Relaxed surfaces of CsSn2Ir12Sc4Zn2 (P4/mmm)

Miller indices refer to the conventional cell with roughly a = 4.0 Å, c = 23.7 Å. A slab's termination, or an adsorbate's site, needn't be the most stable one. Unless it was free, the lattice is the bulk crystal's, which may come from another functional.

A (001) slab (2 Cs, 24 Ir, 8 Sc, 4 Sn and 4 Zn atoms), relaxed in r2SCAN:
42
Lattice="5.625 0 0 0 5.625 0 0 0 40.4258" pbc="T T F"
Cs 0 0 8.479
Sn 2.813 0 10.883
Sn 0 2.813 10.883
Ir 1.408 1.408 12.675
Ir 4.217 1.408 12.675
Ir 1.408 4.217 12.675
Ir 4.217 4.217 12.675
Ir 0 0 14.517
Ir 2.813 2.813 14.521
Sc 2.813 0 14.632
Sc 0 2.813 14.632
Ir 1.406 1.406 16.467
Ir 4.219 1.406 16.467
Ir 1.406 4.219 16.467
Ir 4.219 4.219 16.467
Zn 0 0 18.365
Sc 2.813 0 18.354
Sc 0 2.813 18.354
Zn 2.813 2.813 18.362
Ir 1.406 1.406 20.213
Ir 4.219 1.406 20.213
Ir 1.406 4.219 20.213
Ir 4.219 4.219 20.213
Zn 0 0 22.063
Sc 2.813 0 22.072
Sc 0 2.813 22.072
Zn 2.813 2.813 22.061
Ir 1.407 1.407 23.958
Ir 4.218 1.407 23.958
Ir 1.407 4.218 23.958
Ir 4.218 4.218 23.958
Sc 2.813 0 25.794
Sc 0 2.813 25.794
Ir 0 0 25.905
Ir 2.813 2.813 25.909
Ir 1.405 1.405 27.751
Ir 4.22 1.405 27.751
Ir 1.405 4.22 27.751
Ir 4.22 4.22 27.751
Sn 2.813 0 29.543
Sn 0 2.813 29.543
Cs 2.813 2.813 31.947

A (112) slab (4 Cs, 48 Ir, 16 Sc, 8 Sn and 8 Zn atoms), relaxed in r2SCAN with the first 30 atoms held:
84
Lattice="5.625 0 0 0 24.6949 0 0 0 26.9845" pbc="T T F"
Ir 1.406 7.738 11.444
Ir 4.219 7.738 11.444
Sn 0 1.978 11.541
Sc 2.813 17.145 12.201
Ir 0 17.255 12.227
Ir 1.406 11.387 12.298
Ir 4.219 11.387 12.298
Ir 2.813 5.518 12.369
Sc 0 5.628 12.395
Sn 2.813 20.795 13.055
Sc 0 9.258 13.244
Zn 2.813 9.266 13.246
Ir 1.406 15.035 13.151
Ir 4.219 15.035 13.151
Ir 1.406 3.397 13.317
Ir 4.219 3.397 13.317
Cs 0 23.414 13.667
Ir 1.406 18.735 14.017
Ir 4.219 18.735 14.017
Sc 0 12.875 14.09
Zn 2.813 12.867 14.088
Ir 1.406 7.097 14.183
Ir 4.219 7.097 14.183
Sn 2.813 1.338 14.28
Sc 0 16.504 14.939
Ir 1.406 10.746 15.036
Ir 4.219 10.746 15.036
Ir 2.813 16.615 14.965
Ir 0 4.877 15.108
Sc 2.813 4.987 15.134
Cs 0 0.841 7.643
Sc 0 14.167 8.668
Ir 1.487 19.927 8.739
Ir 4.138 19.927 8.739
Sn 2.813 2.964 8.764
Zn 2.813 14.118 8.764
Ir 1.36 8.303 8.89
Ir 4.265 8.303 8.89
Sc 0 17.815 9.357
Sc 2.813 6.219 9.607
Ir 1.375 12.107 9.568
Ir 4.25 12.107 9.568
Ir 2.813 17.852 9.668
Ir 0 6.143 9.785
Ir 1.399 15.7 10.328
Ir 4.226 15.7 10.328
Sn 0 21.486 10.253
Sc 2.813 9.945 10.412
Zn 0 9.993 10.395
Ir 1.368 4.057 10.571
Ir 4.257 4.057 10.571
Cs 2.813 24.07 10.773
Ir 1.371 19.378 11.293
Ir 4.254 19.378 11.293
Zn 0 13.535 11.363
Sc 2.813 13.525 11.383
Sn 0 20.188 15.833
Ir 1.44 14.399 15.871
Ir 4.185 14.399 15.871
Ir 1.377 2.768 16.032
Ir 4.248 2.768 16.032
Zn 0 8.597 15.972
Sc 2.813 8.609 15.952
Ir 1.367 18.066 16.744
Ir 4.258 18.066 16.744
Zn 0 12.141 16.931
Sc 2.813 12.176 16.92
Sn 0 0.667 16.999
Ir 1.398 6.434 17.004
Ir 4.227 6.434 17.004
Ir 0 15.973 17.539
Ir 2.813 4.284 17.67
Sc 2.813 15.923 17.728
Ir 1.371 10.022 17.767
Ir 4.254 10.022 17.767
Cs 2.813 22.993 17.764
Sc 0 4.322 17.978
Ir 1.364 13.825 18.426
Ir 4.261 13.825 18.426
Sn 2.813 19.23 18.521
Ir 1.473 2.198 18.574
Ir 4.152 2.198 18.574
Zn 2.813 8.014 18.568
Sc 0 7.959 18.671

A (101) slab (3 Cs, 36 Ir, 12 Sc, 6 Sn and 6 Zn atoms), relaxed in r2SCAN with the first 25 atoms held:
63
Lattice="3.9775 0 0 0 24.3725 0 0 0 28.9452" pbc="T T F"
Sc 1.989 17.047 12.295
Ir 0 5.591 12.416
Ir 0 18.983 12.615
Ir 1.989 7.516 12.734
Sn 1.989 20.745 12.907
Zn 0 9.388 13.044
Ir 1.989 11.213 13.346
Zn 0 13.037 13.648
Sn 1.989 1.68 13.785
Ir 1.989 14.91 13.957
Ir 0 3.442 14.076
Ir 0 16.834 14.276
Sc 1.989 5.378 14.396
Ir 1.989 18.658 14.577
Ir 0 7.191 14.696
Sc 1.989 9.056 15.005
Ir 0 10.888 15.308
Cs 0 23.074 15.308
Sc 1.989 12.72 15.611
Ir 0 14.585 15.919
Ir 1.989 3.118 16.038
Sc 1.989 16.398 16.219
Ir 0 4.942 16.34
Ir 0 18.334 16.539
Ir 1.989 6.866 16.658
Ir 1.989 4.789 8.291
Ir 0 6.449 8.672
Ir 1.989 8.136 8.82
Zn 0 10.072 8.997
Ir 1.989 11.868 9.417
Sn 1.989 2.466 9.633
Zn 0 13.722 9.605
Ir 0 4.202 10.102
Ir 1.989 15.646 10.054
Ir 0 17.373 10.487
Sc 1.989 6.051 10.562
Ir 1.989 19.103 10.736
Ir 0 7.891 10.816
Sc 1.989 9.755 11.045
Cs 0 23.749 10.952
Ir 0 11.562 11.337
Sc 1.989 13.375 11.632
Ir 1.989 3.747 12.05
Ir 0 15.219 11.997
Sn 1.989 20.098 16.814
Zn 0 8.784 16.966
Ir 1.989 10.54 17.349
Ir 0 2.651 17.608
Zn 0 12.32 17.553
Ir 1.989 14.222 17.896
Ir 0 16.137 18.195
Sn 1.989 1.169 18.302
Sc 1.989 4.721 18.348
Ir 0 6.66 18.455
Ir 1.989 17.993 18.469
Sc 1.989 8.382 19.129
Ir 0 10.224 19.202
Ir 0 13.83 19.65
Sc 1.989 11.99 19.737
Cs 0 21.868 19.666
Ir 0 17.858 20.141
Sc 1.989 15.718 20.168
Sn 1.989 18.862 21.395

A (113) slab (4 Cs, 48 Ir, 16 Sc, 8 Sn and 8 Zn atoms), relaxed in r2SCAN with the first 30 atoms held:
84
Lattice="5.625 0 0 2.8125 25.4831 0 0 0 26.6282" pbc="T T F"
Sc 2.813 14.752 11.521
Ir 5.625 14.859 11.559
Zn 2.813 6.806 11.714
Sc 5.625 6.799 11.711
Sn 5.625 24.296 11.889
Ir 1.406 12.553 12.24
Ir 4.219 12.553 12.24
Ir 1.406 4.55 12.412
Ir 4.219 4.55 12.412
Sn 2.812 18.289 12.762
Zn 2.813 10.296 12.938
Sc 5.625 10.304 12.941
Ir 5.625 2.243 13.093
Sc 2.813 2.35 13.131
Ir 4.219 16.138 13.498
Ir 7.031 16.138 13.498
Ir 1.406 8.085 13.653
Ir 4.219 8.085 13.653
Cs 5.625 20.827 13.653
Ir 1.406 0.033 13.808
Ir 4.219 0.033 13.808
Sc 5.625 13.821 14.175
Ir 2.813 13.928 14.213
Sc 2.812 5.867 14.365
Zn 5.625 5.875 14.367
Sn 2.812 23.365 14.543
Ir 1.406 11.621 14.894
Ir 4.219 11.621 14.894
Ir 1.406 3.618 15.066
Ir 4.219 3.618 15.066
Cs 5.625 24.884 6.701
Ir 4.136 17.846 8.374
Ir 7.114 17.846 8.374
Ir 1.363 9.766 8.489
Ir 4.262 9.766 8.489
Ir 1.446 1.848 8.696
Ir 4.179 1.848 8.696
Sc 5.625 15.74 8.698
Zn 5.625 7.619 9.03
Sc 2.813 7.68 8.984
Ir 2.813 15.655 9.085
Sn 2.813 25.191 9.25
Ir 4.276 13.539 9.628
Ir 6.974 13.539 9.628
Ir 1.408 5.492 9.831
Ir 4.217 5.492 9.831
Sn 5.625 19.24 10.04
Sc 2.813 11.286 10.171
Zn 5.625 11.266 10.177
Sc 5.625 3.297 10.376
Ir 2.813 3.222 10.473
Cs 2.812 21.696 10.619
Ir 4.25 17.048 10.855
Ir 7 17.048 10.855
Ir 1.42 9.019 11.007
Ir 4.205 9.019 11.007
Ir 1.404 0.967 11.182
Ir 4.221 0.967 11.182
Sc 2.812 9.34 15.548
Sn 5.625 17.357 15.455
Zn 5.625 9.281 15.571
Ir 2.812 1.306 15.721
Sc 5.625 1.475 15.675
Ir 4.265 15.147 16.159
Ir 6.985 15.147 16.159
Ir 1.425 7.082 16.45
Ir 4.2 7.082 16.45
Ir 4.179 24.622 16.493
Ir 7.071 24.622 16.493
Ir 5.625 12.941 16.719
Sc 2.813 12.917 16.911
Zn 2.813 4.947 17.141
Sc 5.625 4.913 17.111
Cs 2.812 19.862 17.099
Sn 5.625 22.671 17.325
Ir 1.396 10.668 17.437
Ir 4.229 10.668 17.437
Ir 1.474 2.704 17.645
Ir 4.151 2.704 17.645
Ir 5.625 0.617 18.132
Zn 2.812 8.559 18.102
Sn 2.813 16.075 18.07
Sc 5.625 8.456 18.167
Sc 2.813 0.466 18.37

A (113) slab (4 Cs, 48 Ir, 16 Sc, 8 Sn and 8 Zn atoms), relaxed in r2SCAN with the first 32 atoms held:
84
Lattice="5.625 0 0 2.8125 25.4831 0 0 0 26.823" pbc="T T F"
Ir 5.625 4.105 11.525
Sc 2.813 4.212 11.562
Ir 4.219 18 11.93
Ir 7.031 18 11.93
Ir 1.406 9.948 12.085
Ir 4.219 9.948 12.085
Cs 5.625 22.689 12.085
Ir 1.406 1.895 12.24
Ir 4.219 1.895 12.24
Sc 5.625 15.684 12.607
Ir 2.813 15.79 12.644
Sc 2.813 7.73 12.797
Zn 5.625 7.737 12.799
Sn 2.813 25.227 12.975
Ir 4.219 13.484 13.325
Ir 7.031 13.484 13.325
Ir 1.406 5.481 13.498
Ir 4.219 5.481 13.498
Sn 5.625 19.22 13.848
Sc 2.812 11.235 14.026
Zn 5.625 11.227 14.024
Ir 2.813 3.174 14.179
Sc 5.625 3.281 14.216
Ir 4.219 17.069 14.583
Ir 7.031 17.069 14.583
Ir 1.406 9.017 14.738
Ir 4.219 9.017 14.738
Cs 2.813 21.758 14.738
Ir 1.406 0.964 14.894
Ir 4.219 0.964 14.894
Sc 2.813 14.752 15.261
Ir 5.625 14.859 15.298
Cs 5.625 0.653 7.441
Sn 5.625 19.395 7.492
Ir 1.446 7.247 8.382
Ir 4.179 7.247 8.382
Sc 5.625 5.081 8.815
Zn 5.625 13.025 8.849
Sc 2.812 13.095 8.781
Ir 2.813 5.017 9.02
Ir 1.441 10.953 9.446
Ir 4.184 10.953 9.446
Ir 4.068 18.825 9.427
Ir 7.182 18.825 9.427
Ir 1.419 2.887 9.663
Ir 4.206 2.887 9.663
Sc 2.812 16.511 9.888
Zn 2.812 8.758 10.048
Sc 5.625 8.729 10.061
Ir 5.625 16.694 10.106
Sn 2.813 0.679 10.275
Ir 4.236 14.424 10.6
Ir 7.014 14.424 10.6
Ir 1.368 6.404 10.855
Ir 4.257 6.404 10.855
Sn 2.812 20.21 11.341
Zn 2.812 12.183 11.388
Sc 5.625 12.151 11.406
Zn 2.813 6.781 15.435
Sc 5.625 6.813 15.417
Sn 5.625 24.237 15.482
Ir 4.257 12.56 15.968
Ir 6.993 12.56 15.968
Ir 1.389 4.54 16.223
Ir 4.236 4.54 16.223
Sn 2.813 18.285 16.548
Ir 5.625 2.271 16.717
Zn 2.813 10.207 16.775
Sc 5.625 10.235 16.762
Sc 2.813 2.454 16.935
Ir 4.206 16.078 17.16
Ir 7.044 16.078 17.16
Ir 1.557 0.14 17.396
Ir 4.068 0.14 17.396
Ir 1.441 8.011 17.377
Ir 4.184 8.011 17.377
Ir 2.813 13.948 17.803
Sc 2.812 5.87 18.043
Zn 5.625 5.94 17.974
Sc 5.625 13.884 18.008
Ir 1.446 11.717 18.441
Ir 4.179 11.717 18.441
Sn 2.813 25.052 19.331
Cs 5.625 18.311 19.382

A (112) slab (4 Cs, 48 Ir, 16 Sc, 8 Sn and 8 Zn atoms), relaxed in r2SCAN with the first 34 atoms held:
84
Lattice="5.625 0 0 0 24.6949 0 0 0 27.2628" pbc="T T F"
Ir 1.406 18.735 11.628
Ir 4.219 18.735 11.628
Sc 0 12.875 11.701
Zn 2.813 12.867 11.7
Ir 1.406 7.097 11.794
Ir 4.219 7.097 11.794
Sn 2.813 1.338 11.891
Ir 1.406 10.746 12.648
Ir 4.219 10.746 12.648
Sc 0 16.504 12.55
Ir 2.813 16.615 12.576
Ir 0 4.877 12.719
Sc 2.813 4.987 12.745
Sn 0 20.154 13.404
Ir 1.406 14.395 13.501
Ir 4.219 14.395 13.501
Zn 0 8.625 13.596
Sc 2.813 8.617 13.594
Ir 1.406 2.757 13.667
Ir 4.219 2.757 13.667
Cs 2.813 22.773 14.017
Zn 0 12.226 14.438
Sc 2.813 12.234 14.44
Ir 1.406 18.094 14.367
Ir 4.219 18.094 14.367
Ir 1.406 6.457 14.533
Ir 4.219 6.457 14.533
Sn 0 0.697 14.629
Sc 2.813 15.864 15.289
Ir 0 15.974 15.315
Ir 1.406 10.105 15.386
Ir 4.219 10.105 15.386
Ir 2.813 4.236 15.457
Sc 0 4.347 15.483
Cs 2.813 1.299 6.722
Ir 1.429 3.979 8.389
Ir 4.196 3.979 8.389
Sc 2.813 13.52 9.016
Zn 0 13.492 9.093
Ir 1.33 19.269 9.075
Ir 4.295 19.269 9.075
Sn 0 1.916 9.201
Ir 1.469 7.736 9.248
Ir 4.156 7.736 9.248
Sc 2.813 17.167 9.713
Sc 0 5.646 9.913
Ir 1.428 11.463 9.891
Ir 4.197 11.463 9.891
Ir 2.813 5.503 10.014
Ir 0 17.191 10
Sn 2.813 20.811 10.619
Ir 1.415 15.052 10.682
Ir 4.21 15.052 10.682
Sc 0 9.317 10.78
Zn 2.813 9.378 10.764
Cs 0 23.29 10.919
Ir 1.402 3.401 10.964
Ir 4.223 3.401 10.964
Ir 1.372 13.762 16.222
Ir 4.253 13.762 16.222
Sn 2.813 19.544 16.176
Sc 0 7.97 16.301
Zn 2.813 7.967 16.321
Ir 1.381 2.124 16.437
Ir 4.244 2.124 16.437
Ir 1.443 17.429 17.093
Ir 4.182 17.429 17.093
Sc 0 11.541 17.27
Zn 2.813 11.507 17.282
Ir 1.437 5.808 17.361
Ir 4.188 5.808 17.361
Sn 2.813 0.265 17.464
Cs 0 22.221 17.517
Ir 2.813 15.339 17.889
Ir 0 3.686 17.977
Ir 1.436 9.392 18.115
Ir 4.189 9.392 18.115
Sc 0 15.285 18.082
Sc 2.813 3.655 18.185
Ir 1.447 13.19 18.777
Ir 4.178 13.19 18.777
Zn 0 7.371 18.913
Sn 0 18.605 18.867
Sc 2.813 7.338 19.024

A (111) slab (4 Cs, 48 Ir, 16 Sc, 8 Sn and 8 Zn atoms), relaxed in r2SCAN with the first 33 atoms held:
84
Lattice="5.625 0 0 2.8125 24.2097 0 0 0 27.425" pbc="T T F"
Ir 1.406 11.125 11.731
Ir 4.219 11.125 11.731
Cs 5.625 23.229 11.731
Sn 5.625 1.691 12.044
Ir 4.219 14.847 12.167
Ir 7.031 14.847 12.167
Ir 2.813 5.302 12.466
Sc 5.625 5.414 12.479
Ir 4.219 18.62 12.608
Ir 7.031 18.62 12.608
Zn 2.813 9.125 12.913
Sc 5.625 9.117 12.912
Zn 2.813 12.798 13.343
Sc 5.625 12.806 13.344
Ir 1.406 3.302 13.648
Ir 4.219 3.302 13.648
Sc 5.625 16.509 13.777
Ir 2.812 16.621 13.79
Ir 1.406 7.076 14.089
Ir 4.219 7.076 14.089
Sn 5.625 20.231 14.212
Ir 1.406 10.798 14.525
Ir 4.219 10.798 14.525
Cs 2.813 22.903 14.525
Sn 2.813 1.364 14.837
Ir 4.219 14.52 14.96
Ir 7.031 14.52 14.96
Ir 5.625 4.975 15.26
Sc 2.813 5.087 15.273
Ir 4.219 18.294 15.402
Ir 7.031 18.294 15.402
Sc 2.813 8.79 15.706
Zn 5.625 8.798 15.707
Sc 5.625 17.288 8.231
Cs 2.812 23.638 8.32
Ir 2.813 17.181 8.517
Sn 5.625 20.704 8.599
Ir 1.366 7.625 8.693
Ir 4.259 7.625 8.693
Ir 1.365 11.45 9.081
Ir 4.26 11.45 9.081
Sn 2.813 2.21 9.28
Ir 4.296 15.249 9.413
Ir 6.954 15.249 9.413
Sc 2.813 5.643 9.629
Ir 5.625 5.62 9.833
Ir 4.179 18.956 9.81
Ir 7.071 18.956 9.81
Zn 5.625 9.449 10.032
Sc 2.813 9.452 10.018
Sc 2.813 13.166 10.443
Zn 5.625 13.171 10.454
Ir 1.375 3.64 10.853
Ir 4.25 3.64 10.853
Ir 5.625 16.981 10.992
Sc 2.813 16.805 11.102
Ir 1.438 7.38 11.312
Ir 4.187 7.38 11.312
Sn 2.813 20.592 11.45
Sc 2.813 12.443 16.098
Zn 5.625 12.373 16.138
Ir 1.372 2.975 16.419
Ir 4.253 2.975 16.419
Ir 5.625 16.233 16.547
Sc 2.812 16.17 16.729
Ir 1.392 6.752 16.96
Ir 4.233 6.752 16.96
Sn 2.813 19.954 17.01
Ir 1.418 10.424 17.499
Ir 4.207 10.424 17.499
Sn 5.625 0.988 17.653
Ir 4.265 14.096 17.675
Ir 6.985 14.096 17.675
Ir 2.812 4.678 17.86
Ir 4.305 18.006 17.98
Ir 6.945 18.006 17.98
Sc 5.625 4.75 18.166
Cs 5.625 22.415 18.321
Zn 2.812 8.41 18.395
Sc 5.625 8.451 18.483
Zn 2.812 12.239 18.771
Sc 5.625 12.123 18.886
Ir 1.478 2.714 19.007
Ir 4.147 2.714 19.007

A (111) slab (4 Cs, 48 Ir, 16 Sc, 8 Sn and 8 Zn atoms), relaxed in r2SCAN:
84
Lattice="5.625 0 0 2.8125 24.2097 0 0 0 27.1242" pbc="T T F"
Sc 2.813 13.833 8.268
Zn 5.625 13.85 8.374
Cs 5.625 24.01 8.541
Ir 1.485 4.187 8.677
Ir 4.14 4.187 8.677
Sc 2.813 17.57 8.727
Ir 5.625 17.555 8.984
Ir 1.465 8.096 9.094
Ir 4.16 8.096 9.094
Sn 2.812 20.999 9.091
Ir 1.417 11.91 9.372
Ir 4.208 11.91 9.372
Sn 5.625 2.268 9.696
Ir 4.183 15.523 9.785
Ir 7.067 15.523 9.785
Sc 5.625 6.055 9.907
Ir 2.812 5.954 10.088
Ir 4.246 19.258 10.326
Ir 7.004 19.258 10.326
Zn 2.813 9.921 10.391
Sc 5.625 9.858 10.439
Zn 2.812 13.486 11.031
Sc 5.625 13.502 11.051
Ir 1.402 3.97 11.274
Ir 4.223 3.97 11.274
Ir 2.812 17.267 11.507
Sc 5.625 17.09 11.59
Ir 1.395 7.737 11.678
Ir 4.23 7.737 11.678
Sn 5.625 20.9 11.945
Cs 2.813 23.501 12.095
Ir 1.409 11.497 12.172
Ir 4.216 11.497 12.172
Sn 2.812 1.991 12.386
Ir 4.199 15.135 12.683
Ir 7.051 15.135 12.683
Ir 5.625 5.656 12.819
Sc 2.813 5.758 12.881
Ir 4.211 18.949 13.126
Ir 7.039 18.949 13.126
Sc 2.812 9.471 13.249
Zn 5.625 9.478 13.263
Sc 2.813 13.105 13.875
Zn 5.625 13.098 13.861
Ir 1.414 3.627 13.998
Ir 4.211 3.627 13.998
Sc 2.812 16.818 14.243
Ir 5.625 16.92 14.305
Ir 1.426 7.441 14.441
Ir 4.199 7.441 14.441
Sn 2.813 20.585 14.738
Ir 1.409 11.079 14.952
Ir 4.216 11.079 14.952
Cs 5.625 23.285 15.029
Sn 5.625 1.676 15.179
Ir 4.23 14.839 15.446
Ir 7.02 14.839 15.446
Sc 5.625 5.486 15.534
Ir 2.813 5.309 15.618
Ir 4.223 18.606 15.851
Ir 7.027 18.606 15.851
Zn 2.813 9.09 16.093
Sc 5.625 9.074 16.073
Zn 2.813 12.655 16.733
Sc 5.625 12.718 16.685
Ir 1.379 3.318 16.798
Ir 4.246 3.318 16.798
Ir 2.812 16.622 17.036
Sc 5.625 16.521 17.218
Ir 1.442 7.053 17.339
Ir 4.183 7.053 17.339
Sn 5.625 20.308 17.428
Ir 1.417 10.666 17.752
Ir 4.208 10.666 17.752
Sn 2.813 1.577 18.033
Ir 4.16 14.48 18.03
Ir 7.09 14.48 18.03
Ir 5.625 5.021 18.14
Sc 2.812 5.006 18.397
Ir 4.14 18.39 18.447
Ir 7.11 18.39 18.447
Cs 2.812 22.776 18.583
Zn 5.625 8.726 18.75
Sc 2.813 8.743 18.856

A (100) slab (3 Cs, 36 Ir, 12 Sc, 6 Sn and 6 Zn atoms), relaxed in r2SCAN with the first 21 atoms held:
63
Lattice="3.9775 0 0 0 24.0458 0 0 0 26.3237" pbc="T T F"
Cs 0 0 12.167
Ir 1.989 4.476 12.167
Ir 0 6.325 12.167
Ir 1.989 8.276 12.167
Zn 0 10.174 12.167
Ir 1.989 12.023 12.167
Zn 0 13.872 12.167
Ir 1.989 15.77 12.167
Ir 0 17.721 12.167
Ir 1.989 19.57 12.167
Sn 1.989 2.69 14.156
Ir 0 4.476 14.156
Sc 1.989 6.438 14.156
Ir 0 8.276 14.156
Sc 1.989 10.166 14.156
Ir 0 12.023 14.156
Sc 1.989 13.88 14.156
Ir 0 15.77 14.156
Sc 1.989 17.608 14.156
Ir 0 19.57 14.156
Sn 1.989 21.356 14.156
Cs 0 0 7.95
Zn 0 10.169 8.065
Zn 0 13.876 8.065
Ir 1.989 8.208 8.209
Ir 1.989 12.023 8.184
Ir 1.989 15.838 8.209
Ir 1.989 4.796 8.256
Ir 0 6.493 8.346
Ir 0 17.553 8.346
Ir 1.989 19.25 8.256
Sn 1.989 2.763 10.032
Sn 1.989 21.282 10.032
Ir 0 4.543 10.132
Sc 1.989 10.193 10.128
Ir 0 12.023 10.126
Sc 1.989 13.853 10.128
Ir 0 19.503 10.132
Ir 0 8.317 10.202
Ir 0 15.729 10.202
Sc 1.989 6.464 10.269
Sc 1.989 17.581 10.269
Ir 1.989 4.501 16.114
Ir 0 6.377 16.148
Zn 0 10.236 16.14
Zn 0 13.81 16.14
Ir 0 17.669 16.148
Ir 1.989 19.545 16.114
Ir 1.989 8.31 16.167
Ir 1.989 12.023 16.23
Ir 1.989 15.736 16.167
Cs 0 0 16.794
Ir 0 4.343 17.766
Ir 0 19.703 17.766
Ir 0 8.4 17.968
Ir 0 15.646 17.968
Ir 0 12.023 18.115
Sc 1.989 6.459 18.168
Sc 1.989 17.587 18.168
Sc 1.989 10.202 18.354
Sc 1.989 13.843 18.354
Sn 1.989 3.056 18.734
Sn 1.989 20.99 18.734
